Relaxed structures from a DFT study of the gas-phase abstraction WF6 + H → WF5 + HF

They can include metastable forms and fragments. Learned potentials proposed many of the starting structures.

The products' complex (6 F, 1 H and 1 W atoms, doublet), relaxed in ωB97X-D3(BJ):
8
pbc="F F F"
W 0.425 0.231 0.163
F -0.859 1.451 0.632
F 1.162 1.459 -1.063
F -1.398 -0.465 -1.072
F 1.794 0.625 1.331
F -0.447 -1.047 1.294
F 1.112 -1.165 -0.804
H -1.789 -1.089 -0.481

The reactants' complex (6 F, 1 H and 1 W atoms, doublet), relaxed in ωB97X-D3(BJ):
8
pbc="F F F"
W 0.153 -0.441 -0.313
F 1.839 -0.019 0.277
F -0.176 1.334 -0.64
F -0.491 -0.249 1.394
F -1.533 -0.862 -0.901
F 0.798 -0.636 -2.02
F 0.483 -2.217 0.013
H -1.071 3.091 2.189
